Relaxed crystal structures

NiSb2Te5 (I4/mmm), relaxed in r2SCAN+rVV10:
{"group": "I4/mmm", "cell": {"a": 8.561, "c": 5.953}, "sites": [["Ni", "2a", 0, 0, 0], ["Sb", "4c", 0, 0.5, 0], ["Te", "2b", 0, 0, 0.5], ["Te", "8h", 0.216, 0.216, 0]]}

NiSb2Te5 (R-3m), relaxed in r2SCAN+rVV10:
{"group": "R-3m", "cell": {"a": 4.089, "c": 46.604}, "sites": [["Ni", "3a", 0, 0, 0], ["Te", "6c", 0, 0, 0.3594], ["Te", "6c", 0, 0, 0.7502], ["Sb", "6c", 0, 0, 0.1222], ["Te", "3b", 0, 0, 0.5]]}

NiSb2Te5 (P-3m1), relaxed in r2SCAN+rVV10:
{"group": "P-3m1", "cell": {"a": 4.1, "c": 141.611}, "sites": [["Ni", "1a", 0, 0, 0], ["Ni", "2c", 0, 0, 0.035], ["Ni", "2c", 0, 0, 0.07], ["Ni", "2c", 0, 0, 0.1049], ["Ni", "2c", 0, 0, 0.1399], ["Te", "2d", "1/3", "2/3", 0.0086], ["Te", "2d", "2/3", "1/3", 0.0264], ["Te", "2d", "1/3", "2/3", 0.0435], ["Te", "2d", "2/3", "1/3", 0.0614], ["Te", "2d", "1/3", "2/3", 0.0786], ["Te", "2d", "2/3", "1/3", 0.0962], ["Te", "2d", "1/3", "2/3", 0.1136], ["Te", "2d", "2/3", "1/3", 0.1311], ["Te", "2d", "1/3", "2/3", 0.1482], ["Te", "2d", "2/3", "1/3", 0.1678], ["Sb", "2c", 0, 0, 0.1803], ["Te", "2d", "1/3", "2/3", 0.195], ["Sb", "2d", "2/3", "1/3", 0.2094], ["Te", "2c", 0, 0, 0.222], ["Te", "2d", "1/3", "2/3", 0.2441], ["Sb", "2d", "2/3", "1/3", 0.2566], ["Te", "2c", 0, 0, 0.2711], ["Sb", "2d", "1/3", "2/3", 0.2856], ["Te", "2d", "2/3", "1/3", 0.2981], ["Te", "2c", 0, 0, 0.3204], ["Sb", "2d", "1/3", "2/3", 0.3329], ["Te", "2d", "2/3", "1/3", 0.3474], ["Sb", "2c", 0, 0, 0.3619], ["Te", "2d", "1/3", "2/3", 0.3744], ["Te", "2d", "2/3", "1/3", 0.3967], ["Sb", "2c", 0, 0, 0.4092], ["Te", "2d", "1/3", "2/3", 0.4237], ["Sb", "2d", "2/3", "1/3", 0.4382], ["Te", "2c", 0, 0, 0.4507], ["Te", "2d", "1/3", "2/3", 0.473], ["Sb", "2d", "2/3", "1/3", 0.4855], ["Te", "1b", 0, 0, 0.5]]}

NiSb2Te5 (P3), relaxed in r2SCAN+rVV10:
{"group": "P3", "cell": {"a": 7.501, "c": 29.487}, "sites": [["Te", "1c", "2/3", "1/3", 0], ["Te", "3d", 0.1694, 0.3182, 0.0001], ["Ni", "3d", 0.4902, -0.0037, 0.0453], ["Ni", "3d", 0.4895, -0.0039, 0.9549], ["Te", "1b", "1/3", "2/3", 0.0896], ["Te", "3d", 0.3413, 0.1771, 0.0916], ["Te", "1b", "1/3", "2/3", 0.9106], ["Te", "3d", 0.3391, 0.1769, 0.9088], ["Te", "3d", 0.3327, -0.0034, 0.2047], ["Sb", "3d", 0.6649, -0.0027, 0.2618], ["Te", "1a", 0, 0, 0.3284], ["Te", "1b", "1/3", "2/3", 0.3275], ["Te", "1c", "2/3", "1/3", 0.3288], ["Sb", "3d", 0.3343, 0.0026, 0.3947], ["Te", "3d", 0.6672, 0.0004, 0.4517], ["Te", "1a", 0, 0, 0.5505], ["Te", "1b", "1/3", "2/3", 0.5501], ["Te", "1c", "2/3", "1/3", 0.5503], ["Sb", "3d", 0.3335, 0.0001, 0.6074], ["Te", "3d", 0.6702, 0.0031, 0.6738], ["Sb", "1a", 0, 0, 0.7405], ["Sb", "1b", "1/3", "2/3", 0.7397], ["Sb", "1c", "2/3", "1/3", 0.7409], ["Te", "3d", 0.3345, -0.0064, 0.7974]]}

NiSb2Te5 (P3), relaxed in r2SCAN+rVV10:
{"group": "P3", "cell": {"a": 7.539, "c": 48.162}, "sites": [["Ni", "1a", 0, 0, 0], ["Ni", "3d", 0.5029, 0.0058, -0.0008], ["Sb", "1b", "1/3", "2/3", 0.033], ["Te", "3d", 0.3386, 0.1692, 0.0263], ["Te", "1c", "2/3", "1/3", 0.9644], ["Te", "3d", 0.1693, 0.3386, 0.9734], ["Te", "1c", "2/3", "1/3", 0.082], ["Te", "3d", 0.1709, 0.3427, 0.0805], ["Ni", "3d", 0.4961, -0.0072, 0.1091], ["Te", "1b", "1/3", "2/3", 0.1374], ["Te", "3d", 0.3775, 0.1924, 0.1418], ["Sb", "1a", 0, 0, 0.1689], ["Te", "3d", 0.3371, -0.0033, 0.2183], ["Sb", "3d", 0.6664, -0.0027, 0.2532], ["Te", "1a", 0, 0, 0.2939], ["Te", "1b", "1/3", "2/3", 0.293], ["Te", "1c", "2/3", "1/3", 0.2936], ["Sb", "3d", 0.3339, 0.0025, 0.3342], ["Te", "3d", 0.6668, 0.0001, 0.3688], ["Te", "1a", 0, 0, 0.4287], ["Te", "1b", "1/3", "2/3", 0.4286], ["Te", "1c", "2/3", "1/3", 0.4287], ["Sb", "3d", 0.3333, 0.0001, 0.4634], ["Te", "3d", 0.6667, 0, 0.5037], ["Sb", "1a", 0, 0, 0.5443], ["Sb", "1b", "1/3", "2/3", 0.5443], ["Sb", "1c", "2/3", "1/3", 0.5443], ["Te", "3d", 0.3333, 0, 0.579], ["Te", "3d", 0.6663, -0.0001, 0.6389], ["Sb", "1a", 0, 0, 0.6737], ["Sb", "1b", "1/3", "2/3", 0.6738], ["Sb", "1c", "2/3", "1/3", 0.6732], ["Te", "3d", 0.3331, 0.0003, 0.7139], ["Sb", "3d", 0.6655, -0.0035, 0.7545], ["Te", "1a", 0, 0, 0.7894], ["Te", "1b", "1/3", "2/3", 0.7897], ["Te", "1c", "2/3", "1/3", 0.7886], ["Te", "1c", "2/3", "1/3", 0.863], ["Te", "3d", 0.1731, 0.3475, 0.8602], ["Ni", "3d", 0.4992, -0.0027, 0.8898], ["Te", "1b", "1/3", "2/3", 0.9181], ["Te", "3d", 0.3308, 0.165, 0.9161]]}

NiSb2Te5 (C2/m), relaxed in r2SCAN+rVV10:
{"group": "C2/m", "cell": {"a": 107.098, "b": 4.07, "c": 10.67, "beta": 93.04}, "sites": [["Ni", "4i", 0.4386, 0, 0.7003], ["Ni", "4i", 0.9692, 0, 0.7266], ["Ni", "4i", 0.4996, 0, 0.7501], ["Ni", "4i", 0.03, 0, 0.7797], ["Ni", "4i", 0.5605, 0, 0.7977], ["Te", "4i", 0.948, 0, 0.5862], ["Te", "4i", 0.4791, 0, 0.6128], ["Te", "4i", 0.0099, 0, 0.6398], ["Te", "4i", 0.5398, 0, 0.6686], ["Te", "4i", 0.0683, 0, 0.6748], ["Te", "4i", 0.4592, 0, 0.8374], ["Te", "4i", 0.9897, 0, 0.8631], ["Te", "4i", 0.5197, 0, 0.8914], ["Te", "4i", 0.0506, 0, 0.9145], ["Te", "4i", 0.5807, 0, 0.943], ["Te", "4i", 0.8851, 0, 0.0122], ["Te", "4i", 0.3532, 0, 0.9625], ["Te", "4i", 0.8201, 0, 0.8623], ["Te", "4i", 0.2864, 0, 0.7545], ["Te", "4i", 0.7524, 0, 0.6465], ["Sb", "4i", 0.3963, 0, 0.1806], ["Sb", "4i", 0.861, 0, 0.1497], ["Sb", "4i", 0.3272, 0, 0.0566], ["Sb", "4i", 0.7939, 0, 0.9468], ["Sb", "4i", 0.26, 0, 0.8381], ["Te", "4i", 0.9031, 0, 0.4092], ["Te", "4i", 0.3703, 0, 0.3666], ["Te", "4i", 0.8353, 0, 0.2669], ["Te", "4i", 0.3009, 0, 0.1625], ["Te", "4i", 0.7669, 0, 0.0547], ["Sb", "4i", 0.4169, 0, 0.5852], ["Sb", "4i", 0.8812, 0, 0.5639], ["Sb", "4i", 0.3445, 0, 0.4899], ["Sb", "4i", 0.8087, 0, 0.3847], ["Sb", "4i", 0.2741, 0, 0.2717], ["Te", "4i", 0.9274, 0, 0.8017], ["Te", "4i", 0.3948, 0, 0.7297], ["Te", "4i", 0.8519, 0, 0.6718], ["Te", "4i", 0.3166, 0, 0.5691], ["Te", "4i", 0.7819, 0, 0.462]]}

NiSb2Te5 (C2/m), relaxed in r2SCAN+rVV10:
{"group": "C2/m", "cell": {"a": 11.917, "b": 4.079, "c": 10.525, "beta": 115.07}, "sites": [["Ni", "2a", 0, 0, 0], ["Te", "4i", 0.4148, 0, 0.0916], ["Te", "4i", 0.2029, 0, 0.2258], ["Sb", "4i", 0.6155, 0, 0.3706], ["Te", "2c", 0, 0, 0.5]]}

NiSb2Te5 (P1), relaxed in r2SCAN+rVV10:
{"group": "P1", "cell": {"a": 7.534, "b": 7.51, "c": 48.704, "alpha": 90.41, "beta": 90.56, "gamma": 120.15}, "sites": [["Ni", "1a", 0, 0, 0], ["Ni", "1a", 0.5009, 0.0006, 0], ["Sb", "1a", 0.1744, 0.8442, 0.0304], ["Te", "1a", 0.6696, 0.8345, 0.0283], ["Te", "1a", 0.167, 0.348, 0.0279], ["Te", "1a", 0.6761, 0.3469, 0.0279], ["Sb", "1a", 0.8275, 0.1578, 0.9696], ["Te", "1a", 0.3306, 0.1653, 0.9719], ["Te", "1a", 0.8324, 0.652, 0.9724], ["Te", "1a", 0.3247, 0.6542, 0.9723], ["Ni", "1a", 0.005, 0.021, 0.0563], ["Ni", "1a", 0.5243, 0.0193, 0.0562], ["Ni", "1a", 0.0042, 0.5094, 0.0562], ["Ni", "1a", 0.4976, 0.4985, 0.0555], ["Ni", "1a", -0.0051, -0.0219, 0.944], ["Ni", "1a", 0.4771, -0.0183, 0.9439], ["Ni", "1a", -0.0023, 0.494, 0.9439], ["Ni", "1a", 0.5015, 0.5009, 0.9447], ["Te", "1a", 0.8518, 0.1906, 0.0862], ["Te", "1a", 0.3401, 0.1654, 0.0827], ["Te", "1a", 0.8375, 0.6832, 0.0829], ["Te", "1a", 0.345, 0.6832, 0.0834], ["Te", "1a", 0.1504, 0.8121, 0.9137], ["Te", "1a", 0.6596, 0.8337, 0.9176], ["Te", "1a", 0.1608, 0.3157, 0.9173], ["Te", "1a", 0.6568, 0.3185, 0.9168], ["Te", "1a", 0.6467, -0.0196, 0.1495], ["Te", "1a", 0.0049, 0.6545, 0.1497], ["Te", "1a", 0.329, 0.3385, 0.1496], ["Te", "1a", -0.0011, -0.0043, 0.1867], ["Te", "1a", 0.3321, 0.663, 0.1854], ["Te", "1a", 0.6668, 0.3295, 0.1861], ["Te", "1a", 0.3319, 0.0069, 0.2222], ["Te", "1a", -0.0102, 0.3195, 0.2224], ["Te", "1a", 0.6794, 0.667, 0.2223], ["Te", "1a", 0.6665, -0.0008, 0.2798], ["Te", "1a", 0.0055, 0.6675, 0.2798], ["Te", "1a", 0.3368, 0.3379, 0.2798], ["Sb", "1a", 0.007, 0.0054, 0.3143], ["Sb", "1a", 0.34, 0.672, 0.3144], ["Sb", "1a", 0.6736, 0.3385, 0.3142], ["Te", "1a", 0.3431, 0.0101, 0.3545], ["Te", "1a", 0.0092, 0.341, 0.3545], ["Te", "1a", 0.6783, 0.676, 0.3546], ["Sb", "1a", 0.681, 0.0132, 0.3947], ["Sb", "1a", 0.0142, 0.6799, 0.3946], ["Sb", "1a", 0.3478, 0.3468, 0.3947], ["Te", "1a", 0.0175, 0.0165, 0.4291], ["Te", "1a", 0.351, 0.6833, 0.4291], ["Te", "1a", 0.6842, 0.3499, 0.4291], ["Te", "1a", 0.3563, 0.0224, 0.4887], ["Te", "1a", 0.023, 0.3557, 0.4887], ["Te", "1a", 0.6896, 0.689, 0.4887], ["Sb", "1a", 0.6932, 0.0259, 0.5231], ["Sb", "1a", 0.0265, 0.6925, 0.5231], ["Sb", "1a", 0.3599, 0.3593, 0.5231], ["Te", "1a", 0.0304, 0.0299, 0.5633], ["Te", "1a", 0.3637, 0.6966, 0.5633], ["Te", "1a", 0.697, 0.3632, 0.5633], ["Sb", "1a", 0.3675, 0.034, 0.6034], ["Sb", "1a", 0.0343, 0.3673, 0.6034], ["Sb", "1a", 0.7009, 0.7007, 0.6034], ["Te", "1a", 0.7044, 0.0375, 0.6378], ["Te", "1a", 0.0378, 0.7042, 0.6378], ["Te", "1a", 0.371, 0.3708, 0.6378], ["Te", "1a", 0.0434, 0.0436, 0.6975], ["Te", "1a", 0.3765, 0.7098, 0.6974], ["Te", "1a", 0.7095, 0.3768, 0.6974], ["Sb", "1a", 0.3799, 0.0474, 0.7319], ["Sb", "1a", 0.0468, 0.3803, 0.7319], ["Sb", "1a", 0.7125, 0.7129, 0.7317], ["Te", "1a", 0.7178, 0.0495, 0.7721], ["Te", "1a", 0.0525, 0.7198, 0.7721], ["Te", "1a", 0.3813, 0.3836, 0.7719], ["Sb", "1a", 0.0543, 0.0548, 0.8122], ["Sb", "1a", 0.3869, 0.7224, 0.8122], ["Sb", "1a", 0.7209, 0.3878, 0.8119], ["Te", "1a", 0.395, 0.0613, 0.8467], ["Te", "1a", 0.0536, 0.3939, 0.8464], ["Te", "1a", 0.725, 0.7203, 0.8465]]}

NiSb2Te5 (P-1), relaxed in r2SCAN+rVV10:
{"group": "P-1", "cell": {"a": 7.517, "b": 7.513, "c": 39.235, "alpha": 89.25, "beta": 87.98, "gamma": 119.93}, "sites": [["Te", "2i", 0.1511, 0.8221, 0.0364], ["Te", "2i", 0.6486, 0.8248, 0.0362], ["Te", "2i", 0.1521, 0.3196, 0.0357], ["Te", "2i", 0.6543, 0.3265, 0.0364], ["Ni", "2i", -0.0283, -0.0199, 0.0699], ["Ni", "2i", 0.475, -0.0129, 0.0701], ["Ni", "2i", -0.021, 0.4808, 0.0698], ["Ni", "2i", 0.4748, 0.4843, 0.0698], ["Te", "2i", 0.7973, 0.1413, 0.1052], ["Te", "2i", 0.2933, 0.1439, 0.1045], ["Te", "2i", 0.7999, 0.6366, 0.104], ["Te", "2i", 0.3029, 0.6488, 0.1048], ["Te", "2i", 0.4289, 0.0647, 0.1896], ["Te", "2i", 0.0845, 0.3955, 0.1894], ["Te", "2i", 0.7586, 0.7414, 0.1902], ["Sb", "2i", 0.7456, 0.0652, 0.2328], ["Sb", "2i", 0.0857, 0.725, 0.232], ["Sb", "2i", 0.4059, 0.3857, 0.2323], ["Te", "2i", 0.065, 0.0466, 0.2818], ["Te", "2i", 0.3986, 0.7119, 0.2818], ["Te", "2i", 0.7295, 0.3881, 0.2821], ["Sb", "2i", 0.3864, 0.0424, 0.3265], ["Sb", "2i", 0.0533, 0.374, 0.3266], ["Te", "2i", 0.7054, 0.0252, 0.3711], ["Te", "2i", 0.0349, 0.696, 0.3711], ["Te", "2i", 0.3755, 0.3662, 0.3708], ["Sb", "2i", 0.0279, 0.0231, 0.4208], ["Sb", "2i", 0.3527, 0.6879, 0.4207], ["Sb", "2i", 0.6929, 0.3471, 0.4206], ["Te", "2i", 0.3449, 0.0095, 0.4634], ["Te", "2i", 0.0119, 0.3428, 0.4634], ["Te", "2i", 0.6789, 0.6767, 0.463]]}

NiSb2Te5 (P1), relaxed in r2SCAN+rVV10:
{"group": "P1", "cell": {"a": 7.521, "b": 7.519, "c": 39.301, "alpha": 88.86, "beta": 90.7, "gamma": 120.04}, "sites": [["Te", "1a", 0.1667, 0.8333, 0.0362], ["Te", "1a", 0.6694, 0.8398, 0.0364], ["Te", "1a", 0.1666, 0.3357, 0.0365], ["Te", "1a", 0.6641, 0.3376, 0.0363], ["Ni", "1a", 0.0041, -0.0018, 0.0699], ["Ni", "1a", 0.5009, 0.0008, 0.0699], ["Ni", "1a", -0.003, 0.4964, 0.0699], ["Ni", "1a", 0.5015, 0.5043, 0.07], ["Te", "1a", 0.836, 0.1576, 0.1043], ["Te", "1a", 0.3396, 0.1693, 0.1045], ["Te", "1a", 0.8348, 0.662, 0.1052], ["Te", "1a", 0.3297, 0.6637, 0.1044], ["Te", "1a", 0.8406, 0.1816, 0.9639], ["Te", "1a", 0.3429, 0.1789, 0.9642], ["Te", "1a", 0.8412, 0.6839, 0.9646], ["Te", "1a", 0.3388, 0.6773, 0.9639], ["Ni", "1a", 0.0095, 0.02, 0.9305], ["Ni", "1a", 0.506, 0.0128, 0.9304], ["Ni", "1a", 0.0038, 0.5192, 0.9306], ["Ni", "1a", 0.5076, 0.5161, 0.9306], ["Te", "1a", 0.1728, 0.8554, 0.8953], ["Te", "1a", 0.6764, 0.8524, 0.8959], ["Te", "1a", 0.1722, 0.3594, 0.8964], ["Te", "1a", 0.6686, 0.3477, 0.8958], ["Te", "1a", 0.1556, -0.032, 0.1902], ["Te", "1a", -0.1699, 0.3134, 0.1904], ["Te", "1a", 0.5012, 0.6385, 0.1903], ["Sb", "1a", 0.4966, -0.031, 0.2329], ["Sb", "1a", -0.1704, 0.6363, 0.2334], ["Sb", "1a", 0.1628, 0.3018, 0.2328], ["Te", "1a", -0.1707, -0.0334, 0.2826], ["Te", "1a", 0.1666, 0.6317, 0.2827], ["Te", "1a", 0.4946, 0.2947, 0.2826], ["Sb", "1a", 0.1647, -0.0403, 0.3324], ["Sb", "1a", -0.1683, 0.2936, 0.3324], ["Sb", "1a", 0.4966, 0.6249, 0.3324], ["Te", "1a", 0.4982, -0.0447, 0.3749], ["Te", "1a", -0.1684, 0.622, 0.3751], ["Te", "1a", 0.1645, 0.2886, 0.3751], ["Te", "1a", -0.1651, -0.0499, 0.4488], ["Te", "1a", 0.168, 0.6161, 0.4484], ["Te", "1a", 0.5004, 0.283, 0.4484], ["Sb", "1a", 0.1746, -0.0471, 0.4912], ["Sb", "1a", -0.1572, 0.2855, 0.4913], ["Sb", "1a", 0.4916, 0.6015, 0.4903], ["Te", "1a", 0.5077, -0.0577, 0.5409], ["Te", "1a", -0.1633, 0.612, 0.5409], ["Te", "1a", 0.164, 0.2692, 0.5397], ["Sb", "1a", 0.1686, 0.614, 0.585], ["Sb", "1a", 0.5141, 0.2673, 0.5846], ["Te", "1a", 0.1682, -0.0712, 0.6297], ["Te", "1a", -0.1659, 0.2635, 0.6296], ["Te", "1a", 0.5155, 0.6112, 0.6279], ["Sb", "1a", 0.4775, -0.0981, 0.6745], ["Sb", "1a", -0.1845, 0.5676, 0.6745], ["Te", "1a", -0.1698, -0.0822, 0.7199], ["Te", "1a", 0.1639, 0.572, 0.7181], ["Te", "1a", 0.4927, 0.2504, 0.7185], ["Sb", "1a", 0.1554, -0.0996, 0.768], ["Sb", "1a", -0.18, 0.2335, 0.7687], ["Sb", "1a", 0.5065, 0.5851, 0.7681], ["Te", "1a", 0.495, -0.0898, 0.811], ["Te", "1a", -0.1609, 0.5801, 0.8113], ["Te", "1a", 0.162, 0.2308, 0.8101]]}

Ni5SbTe7 (C2/m), no spin, relaxed in r2SCAN+rVV10:
{"group": "C2/m", "cell": {"a": 13.375, "b": 7.802, "c": 10.555, "beta": 90.24}, "sites": [["Ni", "4e", 0.25, 0.25, 0], ["Ni", "4i", 0.002, 0, 0.2501], ["Ni", "4i", 0.4971, 0, 0.7556], ["Ni", "8j", 0.2461, 0.2458, 0.2525], ["Sb", "4i", 0.168, 0, 0.8662], ["Te", "4i", 0.1666, 0, 0.382], ["Te", "4i", 0.3301, 0, 0.6314], ["Te", "4i", 0.3317, 0, 0.1257], ["Te", "8j", 0.0809, 0.2466, 0.1248], ["Te", "8j", 0.0833, 0.2502, 0.633]]}
